Relaxed point defects in C6H7NBrCl (Pca21)

Each is one defect in a periodic cell, named by the atoms that it adds and removes. Nearby atoms may have rearranged, and its site needn't be the most stable one. Unless it was free, the lattice is the bulk crystal's, which may come from another functional.

O in place of one N atom (Br8C48Cl8H56N7O, charge -1), loosely relaxed in HSE06:
128
Lattice="0 5.4165 -8.6239 0 -5.4165 -8.6239 -15.2754 0 0" pbc="T T T"
H -6.886 -0.255 -16.368
H -12.218 -1.123 -14.687
Br -1.871 1.114 -14.693
Br -9.292 -1.374 -14.455
H -4.807 0.961 -14.477
C -11.881 -0.315 -14.053
C -4.404 0.178 -13.851
H -13.842 0.482 -13.829
C -10.54 -0.166 -13.745
C -3.034 0.049 -13.688
H -0.588 -1.219 -13.618
C -12.8 0.59 -13.552
H -8.155 1.155 -13.466
H -6.318 -0.634 -13.378
C -5.25 -0.718 -13.231
C -2.521 -0.955 -12.882
C -10.128 0.871 -12.923
N -1.092 -1.072 -12.703
C -12.386 1.633 -12.744
N -8.722 1.016 -12.594
C -4.735 -1.737 -12.452
C -11.049 1.767 -12.415
H -13.104 2.338 -12.352
C -3.372 -1.848 -12.261
H -5.371 2.855 -12.285
H -12.872 -2.982 -12.189
H -0.721 -0.216 -12.237
H -0.858 -1.92 -12.134
H -8.376 0.171 -12.091
H -5.403 -2.435 -11.975
H -8.554 1.855 -11.999
H -2.918 2.7 -11.878
H -10.714 2.569 -11.769
H -10.446 -2.844 -11.655
H -2.946 -2.63 -11.645
Cl -0.498 1.661 -11.145
Cl -8.043 -1.704 -10.96
Cl -7.999 3.658 -10.985
H -3.076 -4.332 -10.347
H -10.59 4.253 -10.33
Br -13.627 -1.338 -10.166
H -10.703 -1.189 -10.213
H -3.098 1.141 -10.243
Br -13.551 4.095 -10.229
Br -6.008 -4.127 -10.094
Br -6.027 1.342 -10.089
C -11.044 -0.334 -9.647
C -3.435 0.317 -9.632
C -12.396 -0.13 -9.433
C -4.782 0.143 -9.364
H -0.372 -3.544 -9.271
H -1.469 -0.456 -9.35
H -9.074 0.415 -9.316
H -14.771 1.264 -9.32
C -10.03 -4.884 -9.154
C -2.453 4.813 -9.188
H -7.16 -1.22 -9.143
C -2.52 -0.585 -9.122
C -10.13 0.567 -9.131
H -7.098 4.176 -9.117
C -12.829 0.955 -8.687
C -12.734 -4.563 -8.63
C -5.203 -0.91 -8.566
C -5.13 4.475 -8.576
H -13.79 -4.454 -8.416
C -10.458 -3.832 -8.361
N -14.236 1.144 -8.43
C -10.561 1.661 -8.404
C -2.854 3.771 -8.372
O -0.411 -3.597 -8.299
C -2.94 -1.65 -8.345
N -6.609 -1.075 -8.261
C -11.909 1.849 -8.17
N -6.534 4.318 -8.247
C -11.807 -3.682 -8.091
C -4.282 -1.806 -8.056
C -4.191 3.603 -8.057
H -2.219 -2.367 -7.98
H -9.845 2.364 -8.006
H -2.11 3.109 -7.954
H -9.732 -3.151 -7.94
H -15.242 -2.808 -7.94
H -14.598 0.319 -7.893
H -6.973 -0.236 -7.761
H -14.408 1.996 -7.836
H -6.767 -1.919 -7.669
H -6.693 3.476 -7.652
H -12.269 2.692 -7.595
H -12.162 -2.876 -7.459
H -4.623 -2.623 -7.433
H -4.515 2.803 -7.403
Cl -7.191 1.663 -6.668
Cl -7.182 -3.77 -6.649
Cl -14.671 -1.324 -6.611
Cl -14.833 3.534 -6.62
H -12.147 -0.983 -6.008
H -4.765 1.01 -5.914
Br -1.831 1.339 -5.905
Br -9.233 -1.359 -5.82
C -11.768 -0.201 -5.364
C -4.359 0.194 -5.334
C -10.417 -0.109 -5.077
C -2.994 0.085 -5.127
H -13.694 0.658 -5.057
H -0.511 -1.122 -4.986
H -6.271 -0.688 -4.983
C -5.207 -0.761 -4.802
C -12.642 0.723 -4.819
H -7.987 1.142 -4.804
C -2.489 -0.955 -4.36
C -9.954 0.891 -4.238
C -4.702 -1.818 -4.067
N -1.073 -1.045 -4.092
C -12.178 1.725 -3.99
N -8.542 0.996 -3.927
C -3.343 -1.907 -3.834
C -10.833 1.805 -3.689
H -0.743 -0.189 -3.588
H -0.859 -1.89 -3.524
H -8.21 0.137 -3.437
H -8.373 1.827 -3.325
Cl -0.376 1.688 -2.711
C -10.939 -0.354 -1.081
C -3.39 0.268 -1.089
H -1.402 -0.449 -0.771
C -12.286 -0.166 -0.823
C -4.728 0.091 -0.782
H -8.975 0.4 -0.734
